Relaxed structures from a DFT study of an N vacancy near the interface of Si3N4 on the polar faces of GaN

They can include metastable forms and reference structures, such as a clean host or a free molecule. Learned potentials proposed many of the starting structures, and made any amorphous part.

A periodic cell (Ga150H42N291Si100, charge +2, net moment 1 μB), relaxed in HSE06:
583
Lattice="11.0371 11.4701 0 -11.9201 11.4701 0 -0.2932 -0.2245 23.9293" pbc="T T T"
H 7.247 10.289 0.015
H -4.214 10.273 0.063
N 9.739 12.681 0.435
N 0.042 6.6 0.519
N -1.765 12.683 0.457
N -0.405 18.09 0.537
N -2.28 4.381 0.676
N -2.74 15.87 0.691
N -5.806 16.427 0.744
N 0.788 3.538 0.817
N 2.169 8.841 0.836
N -0.935 9.618 0.793
N -7.181 11.097 0.799
N 4.306 11.075 0.774
N -10.221 11.884 0.847
N -4.912 13.409 0.794
N 6.555 13.423 0.809
N -8.046 14.151 0.802
N 3.392 14.168 0.84
N 0.314 15.023 0.839
N 5.698 16.434 0.765
N 1.735 20.316 0.847
N -1.373 21.092 0.791
N 3.065 5.758 0.86
N -3.166 7.339 0.927
N -6.206 8.06 0.935
N 5.269 8.066 0.897
N 1.243 11.887 0.859
N 2.62 17.234 0.878
N -3.615 18.817 0.921
N -4.045 10.383 1.047
N 7.422 10.393 1.002
Ga -1.332 7.818 1.349
Ga 9.236 10.956 1.319
Ga -3.173 13.961 1.272
Ga 8.299 13.951 1.254
Ga 0.413 1.66 1.364
Ga -0.509 4.847 1.405
Ga 4.75 6.255 1.422
Ga 1.789 7.011 1.36
Ga 0.847 10.167 1.403
Ga -2.231 10.953 1.35
Ga 6.091 11.729 1.448
Ga -0.031 13.138 1.371
Ga -6.209 14.619 1.415
Ga 5.249 14.625 1.415
Ga -0.966 16.338 1.424
Ga 4.315 17.708 1.436
Ga 1.345 18.485 1.38
Ga -1.784 19.299 1.354
Ga 0.404 21.639 1.407
Ga 2.603 4.064 1.451
Ga -3.621 5.539 1.46
Ga -7.556 9.322 1.517
Ga 3.919 9.327 1.496
Ga -5.366 11.729 1.488
Ga -8.552 12.366 1.485
Ga 2.933 12.356 1.461
Ga 2.14 15.542 1.47
Ga -4.084 17.026 1.453
Ga -4.467 8.591 1.593
Ga 7.002 8.607 1.561
N 0.361 1.731 3.335
N -0.502 4.818 3.325
N 1.695 7.077 3.343
N -1.368 7.834 3.309
N -2.252 10.929 3.318
N 9.223 10.931 3.295
N -0.086 13.205 3.343
N -3.122 13.967 3.276
N 8.36 13.965 3.266
N -0.952 16.297 3.34
N -1.812 19.309 3.312
N 2.58 3.986 3.392
N -3.597 5.538 3.378
N 4.817 6.308 3.383
N -7.564 9.359 3.426
N 3.911 9.356 3.411
N 0.816 10.113 3.37
N -5.382 11.658 3.422
N 6.093 11.658 3.398
N -8.442 12.412 3.417
N 3.034 12.41 3.407
N -6.259 14.719 3.365
N 5.213 14.723 3.37
N 2.128 15.464 3.41
N -4.049 17.012 3.371
N 4.377 17.775 3.398
N 1.254 18.553 3.359
N 0.378 21.587 3.372
N -4.469 8.6 3.487
N 7.005 8.606 3.461
Ga 0.81 3.5 3.994
Ga -2.26 4.257 3.981
Ga 3.025 5.796 3.978
Ga -0.047 6.588 4.013
Ga -3.118 7.319 4.029
Ga 2.125 8.851 4.022
Ga -0.942 9.633 3.989
Ga -4.015 10.415 4.03
Ga 7.457 10.422 4.007
Ga -10.238 11.913 4.001
Ga 1.242 11.913 3.993
Ga -1.824 12.701 4.006
Ga 9.653 12.699 3.993
Ga -4.902 13.461 3.978
Ga 6.573 13.458 3.958
Ga -8.013 14.199 4.037
Ga 3.46 14.196 4.033
Ga 0.362 14.973 4.004
Ga -2.709 15.735 3.984
Ga -5.816 16.493 4.021
Ga 5.667 16.488 4.028
Ga 2.584 17.266 3.993
Ga -0.492 18.065 4.022
Ga -3.568 18.799 4.015
Ga 1.682 20.323 4.035
Ga -1.389 21.11 3.981
Ga -6.246 8.071 4.075
Ga 5.231 8.078 4.057
Ga -7.132 11.15 4.075
Ga 4.346 11.151 4.058
N 0.811 3.508 5.949
N -2.261 4.272 5.932
N 3.02 5.801 5.941
N -0.95 9.641 5.944
N -4.911 13.454 5.94
N 6.567 13.455 5.929
N -2.705 15.742 5.932
N -1.39 21.116 5.938
N -1.383 1.222 5.954
N -0.067 6.578 5.958
N -3.133 7.338 5.966
N -6.251 8.091 6.004
N 5.227 8.094 5.988
N -9.346 8.873 5.979
N 2.129 8.871 5.968
N -4.023 10.409 5.975
N 7.456 10.413 5.956
N -7.134 11.157 6.012
N 4.343 11.157 5.998
N -10.23 11.925 5.967
N 1.245 11.924 5.964
N -1.827 12.69 5.965
N -8.016 14.21 5.982
N 3.461 14.21 5.981
N 0.368 14.978 5.957
N -5.805 16.499 5.959
N 5.677 16.499 5.967
N 2.582 17.272 5.954
N -0.506 18.05 5.965
N -3.575 18.812 5.953
Ga 0.38 1.73 6.624
Ga -2.715 2.491 6.585
Ga 2.576 4.022 6.597
Ga -0.499 4.787 6.59
Ga -3.593 5.548 6.573
Ga 4.783 6.299 6.593
Ga 1.71 7.083 6.591
Ga -1.375 7.872 6.609
Ga -4.472 8.618 6.589
Ga 7.005 8.624 6.571
Ga -7.582 9.366 6.625
Ga 3.893 9.37 6.609
Ga -10.669 10.149 6.626
Ga 0.81 10.147 6.623
Ga -2.26 10.907 6.621
Ga 9.216 10.91 6.609
Ga -5.358 11.675 6.612
Ga 6.119 11.678 6.597
Ga -8.473 12.433 6.629
Ga 3.005 12.433 6.622
Ga -0.06 13.199 6.629
Ga -3.155 13.962 6.593
Ga -6.245 14.713 6.597
Ga 5.233 14.711 6.596
Ga 2.136 15.49 6.604
Ga -0.94 16.256 6.593
Ga -4.034 17.023 6.561
Ga 4.344 17.764 6.609
Ga 1.272 18.551 6.599
Ga -1.817 19.346 6.6
N -2.721 2.502 8.539
N -0.491 4.796 8.543
N -3.602 5.569 8.51
N 4.785 6.295 8.539
N 1.709 7.094 8.532
N -4.483 8.628 8.532
N 6.997 8.633 8.513
N 3.886 9.363 8.547
N -3.164 13.97 8.544
N -6.253 14.71 8.546
N 5.224 14.711 8.547
N -0.929 16.263 8.544
N -4.039 17.041 8.495
N 1.276 18.56 8.54
N -1.811 19.378 8.549
N 0.389 1.731 8.598
N 2.574 4.023 8.554
N -6.691 6.291 8.556
N -1.375 7.906 8.559
N -7.584 9.359 8.564
N -10.661 10.154 8.598
N 0.813 10.151 8.594
N -2.266 10.911 8.581
N 9.214 10.915 8.569
N -5.372 11.667 8.572
N 6.105 11.669 8.558
N -8.473 12.439 8.585
N 3.002 12.44 8.577
N -0.055 13.2 8.6
N 2.135 15.492 8.562
Ga -2.277 4.305 9.132
Ga -0.059 6.606 9.144
Ga -3.147 7.357 9.135
Ga 5.233 8.094 9.126
Ga -2.716 15.776 9.125
Ga -5.792 16.495 9.143
Ga -0.497 18.074 9.136
Ga -3.587 18.831 9.114
Ga -1.395 1.233 9.192
Ga 0.827 3.521 9.233
Ga -5.353 5.019 9.166
Ga 3.007 5.809 9.185
Ga -6.243 8.082 9.152
Ga -9.346 8.861 9.222
Ga 2.13 8.864 9.221
Ga -4.036 10.397 9.196
Ga 7.441 10.403 9.181
Ga -7.158 11.144 9.183
Ga 4.317 11.146 9.172
Ga -1.834 12.701 9.198
Ga -4.928 13.452 9.194
Ga 6.55 13.453 9.187
Ga -8.025 14.228 9.209
Ga 3.454 14.223 9.216
Ga 0.391 14.987 9.241
Ga 2.572 17.272 9.204
Ga -0.934 9.68 9.289
Ga -10.213 11.919 9.285
Ga 1.264 11.915 9.283
Ga -1.376 21.154 9.279
N -2.725 15.819 11.049
N -3.577 18.858 11.03
N -1.417 1.254 11.134
N -2.288 4.352 11.059
N -5.342 4.991 11.121
N 2.997 5.819 11.128
N -0.07 6.647 11.067
N -3.143 7.386 11.054
N -6.233 8.051 11.094
N 5.245 8.07 11.061
N -7.197 11.098 11.126
N 4.277 11.102 11.109
N -1.861 12.719 11.14
N -5.78 16.469 11.091
N -0.502 18.112 11.056
N 0.817 3.541 11.228
N -9.335 8.839 11.18
N 2.138 8.842 11.183
N -4.051 10.397 11.168
N 7.428 10.406 11.151
N -4.933 13.436 11.166
N 6.549 13.438 11.157
N -8.028 14.241 11.169
N 3.452 14.233 11.172
N 0.385 15.004 11.238
N 2.565 17.278 11.152
N -0.93 9.747 11.327
N -10.194 11.912 11.282
N 1.274 11.904 11.266
N -1.367 21.223 11.314
Ga -0.962 16.343 11.644
Ga -2.71 2.574 11.697
Ga -0.528 4.879 11.652
Ga -3.615 5.633 11.727
Ga -6.683 6.255 11.722
Ga 4.795 6.277 11.66
Ga -1.399 7.906 11.749
Ga -4.485 8.595 11.725
Ga 6.998 8.599 11.692
Ga -7.552 9.282 11.748
Ga 3.925 9.294 11.739
Ga -5.438 11.627 11.729
Ga 6.032 11.634 11.712
Ga -3.148 14.044 11.692
Ga -4.052 17.105 11.704
Ga -1.831 19.375 11.723
Ga 0.347 1.727 11.843
Ga 1.667 7.062 11.817
Ga -8.415 12.45 11.84
Ga -0.09 13.189 11.848
Ga -6.253 14.71 11.758
Ga 5.222 14.692 11.774
Ga 1.232 18.526 11.81
Ga 2.588 4.071 11.89
Ga -2.353 11.006 11.861
Ga 9.124 11.011 11.852
Ga 3.048 12.44 11.856
Ga 2.162 15.527 11.921
Ga -10.553 10.11 11.998
Ga 0.921 10.115 12.01
H 0.197 1.547 13.388
H 3.32 12.597 13.449
H -0.23 12.988 13.392
N 5.005 6.144 13.548
N 5.652 11.479 13.547
H -8.032 12.65 13.459
N -2.972 14.436 13.542
N -2.551 2.968 13.551
N -0.7 5.215 13.59
N -6.466 6.104 13.626
N -4.51 8.309 13.631
N 6.981 8.3 13.586
N -5.825 11.448 13.566
N -1.127 16.677 13.577
N -3.843 17.257 13.621
N -1.926 19.293 13.622
N -3.41 5.796 13.651
N 1.381 7.143 13.745
N -1.506 7.835 13.655
N 4.041 8.703 13.741
N 0.958 18.603 13.735
N 2.91 4.321 13.767
N -7.43 8.677 13.753
N 2.508 15.745 13.803
N 8.568 11.483 13.93
N -6.365 14.648 13.851
N 5.126 14.602 13.874
H -0.031 4.554 14.004
N -9.904 9.817 13.959
N 1.539 9.826 13.98
N -2.922 11.48 13.966
H -0.464 16.01 13.999
Si -2.341 4.588 14.082
H -7.223 9.617 14.119
H 4.242 9.64 14.118
H 6.097 14.846 14.096
H -5.4 14.904 14.082
Si -2.769 16.058 14.065
Si -3.525 18.897 14.134
Si -3.099 7.434 14.18
Si -5.996 7.617 14.212
Si 5.486 7.638 14.173
Si -0.662 18.308 14.246
Si -0.239 6.85 14.27
Si -7.408 16.182 14.283
H 0.441 2.682 14.434
Si 4.109 16.111 14.365
Si 2.365 8.353 14.479
H -2.179 10.988 14.507
H 9.308 10.988 14.473
Si -6.371 12.818 14.514
H 0.002 14.127 14.452
Si 1.938 19.804 14.478
Si 6.947 11.186 14.615
Si 5.142 12.805 14.573
Si -4.543 11.21 14.662
Si -3.096 13.203 14.699
Si 8.375 13.195 14.704
N 0.104 14.871 15.147
N 0.55 3.404 15.15
Si 2.163 3.942 15.246
Si -10.584 10.601 15.24
Si 0.862 10.594 15.279
N 6.8 12.849 15.282
N -4.696 12.888 15.256
Si 1.727 15.375 15.265
N -10.402 12.284 15.481
N 1.049 12.27 15.54
N -2.281 4.332 15.747
N -0.838 10.647 15.707
N -2.717 15.813 15.732
N -1.249 22.131 15.659
N -8.545 14.24 15.795
N -3.451 19.34 15.844
N -1.391 1.842 15.898
N -5.802 7.702 15.929
N 5.686 7.661 15.889
N -3.044 7.886 15.903
N 6.583 10.181 15.924
N 4.202 11.937 15.903
N -7.281 11.979 15.907
N -1.842 13.316 15.907
N 2.908 14.21 15.862
N 4.634 4.942 15.998
N -0.413 6.79 16.024
N -4.904 10.269 16.044
N -0.82 18.262 15.996
N 4.26 16.292 16.101
Si -0.104 0.819 16.246
Si -0.874 3.462 16.157
N -8.677 8.033 16.183
N 2.788 8.044 16.172
Si -8.903 12.678 16.223
Si -1.319 14.934 16.153
Si -0.578 12.276 16.298
Si 2.562 12.645 16.286
H -2.867 16.604 16.341
H -2.43 5.119 16.362
N 1.927 5.236 16.433
Si 7.035 8.594 16.424
N 1.506 16.721 16.398
Si -4.469 8.644 16.476
H -5.304 13.738 16.745
Si -7.328 14.913 16.812
Si -1.692 7.582 16.919
Si -7.116 7.931 16.934
Si 4.369 7.942 16.882
N -10.202 10.03 16.883
N 1.246 10.017 16.924
Si -6.314 10.906 16.947
Si 5.263 10.868 16.909
Si -2.095 19.076 16.861
Si 4.081 14.799 16.994
H 5.957 13.514 17.074
Si 0.048 17.217 17.139
Si 3.43 5.418 17.193
Si 0.467 5.746 17.155
Si 2.998 16.855 17.198
Si -0.405 10.202 17.328
Si -0.811 21.687 17.276
N -5.976 14.131 17.43
N 4.232 9.582 17.516
N -0.417 4.193 17.608
Si -9.003 9.144 17.581
Si 2.495 9.165 17.597
N -7.285 9.594 17.569
N -0.855 15.671 17.601
N 5.233 13.812 17.733
H -4.658 6.039 17.837
H -5.075 17.547 17.797
N -9.311 12.789 17.877
N 2.135 12.816 17.934
N -1.608 20.398 17.918
N -0.113 0.336 17.982
N -1.24 8.926 17.961
N -0.655 11.788 18.034
N -2.069 6.407 18.105
N 4.063 6.709 18.094
N 7.096 8.765 18.145
N -2.477 17.935 18.058
N 3.631 18.146 18.126
N 3.625 3.98 18.155
N -4.519 8.833 18.209
N 6.401 11.58 18.169
H -10.025 12.151 18.198
N 3.048 15.473 18.221
N -5.421 11.667 18.387
H 1.596 12.074 18.351
N 0.598 6.744 18.582
H 8.338 13.582 18.628
N 0.181 18.219 18.569
Si -3.947 17.52 18.742
Si -3.54 5.954 18.796
Si 7.38 10.363 18.867
Si -5.911 13.268 18.895
Si -9.068 14.137 18.861
Si -1.409 3.869 19.045
Si -4.318 10.423 18.988
Si 2.227 14.183 18.951
Si -1.849 15.367 19.03
N -1.817 2.191 19.127
Si 5.451 12.716 19.15
N -2.314 13.701 19.168
N -9.34 8.8 19.329
N 2.1 8.838 19.335
Si -1.08 0.682 19.406
N -3.107 4.402 19.357
Si -0.89 6.47 19.392
Si -1.627 12.15 19.439
N -3.508 15.991 19.35
Si -1.331 17.987 19.362
N -2.654 10.683 19.535
N 9.003 10.676 19.481
H -3.233 13.741 19.601
Si -1.8 20.767 19.613
Si -5.008 8.07 19.72
Si 6.51 8.135 19.709
Si -1.446 9.282 19.652
Si 4.278 6.312 19.808
N -7.637 13.516 19.776
Si 3.817 17.567 19.813
Si 1.599 7.261 19.922
N 4.517 11.375 19.941
Si 1.176 18.684 19.929
N 1.627 3.003 20.025
N 0.847 14.465 19.976
N -0.467 4.909 20.06
N 3.376 13.724 20.118
N -0.967 16.453 20.057
N 2.584 5.863 20.244
N -3.979 6.839 20.231
N 5.002 16.278 20.171
N -6.488 16.407 20.17
N -4.415 18.322 20.23
N -1.58 7.735 20.323
N 4.905 7.933 20.263
N 6.656 9.758 20.308
N -5.327 14.112 20.275
N 2.111 17.261 20.273
N -2.007 19.249 20.309
Si -4.354 3.979 20.444
N -6.581 7.697 20.383
N -5.061 9.717 20.404
N 5.98 13.878 20.382
Si -9.742 10.02 20.516
N -9.631 11.751 20.466
N 1.664 11.764 20.507
Si -4.767 15.756 20.455
N -0.432 21.371 20.546
Si 1.234 4.638 20.603
N -0.081 9.879 20.571
Si 1.684 10.042 20.575
Si 0.671 16.086 20.618
Si -7.954 12.033 20.715
Si -6.907 14.814 20.7
Si 4.779 9.742 20.792
Si 3.306 12.159 20.798
Si 4.477 14.75 20.784
Si 1.245 1.556 21.035
N -0.395 0.942 21.096
H -0.422 10.69 21.103
Si 0.655 13.04 21.062
H -0.782 22.181 21.071
Si -6.716 9.221 21.168
N -0.976 12.362 21.168
Si -2.777 7.317 21.46
N 0.7 7.329 21.531
H 0.135 8.177 21.488
Si -3.211 18.842 21.463
N 0.279 18.812 21.54
H -0.271 19.666 21.484
N -8.296 9.81 21.675
N 3.131 9.879 21.659
Si 7.271 10.088 21.909
Si -4.23 10.044 21.955
N 7.975 11.736 22.123
N -4.101 4.257 22.174
N -3.608 11.704 22.212
N -4.57 15.864 22.195
N 0.829 4.784 22.304
N -1.914 5.975 22.336
N -3.29 8.699 22.277
N 8.205 8.734 22.311
N -7.395 15.022 22.32
N 0.32 16.271 22.323
N 5.533 10.147 22.386
H 7.171 12.314 22.393
N -7.715 12.365 22.385
N 4.086 15.061 22.425
N -2.363 17.492 22.352
Si -1.629 1.237 22.507
N 1.731 2.228 22.543
N -1.321 3.002 22.513
H -5.971 6.07 22.55
N 3.614 12.384 22.469
Si -2.134 12.697 22.543
N 1.213 13.744 22.541
N -1.826 14.483 22.531
H 5.35 6.082 22.554
Si -0.141 6.186 22.63
N -5.957 9.945 22.581
Si -0.599 17.687 22.647
H -4.363 12.212 22.69
Si -2.493 4.354 22.836
Si -2.949 15.871 22.857
Si 5.356 16.147 22.949
Si -6.171 16.186 22.934
Si 0.421 3.309 23.028
Si -7.389 10.809 23.01
Si 4.05 10.812 22.957
Si -8.454 13.809 23.022
Si -0.078 14.798 23.05
Si 2.971 13.847 23.052
H 1.932 8.628 23.746
H -1.281 9.394 23.704
H -1.731 20.853 23.702
H -3.522 7.266 23.849
H 5.011 7.897 23.809
H -3.956 18.754 23.843
H 1.483 20.083 23.758
H -6.441 7.884 23.851
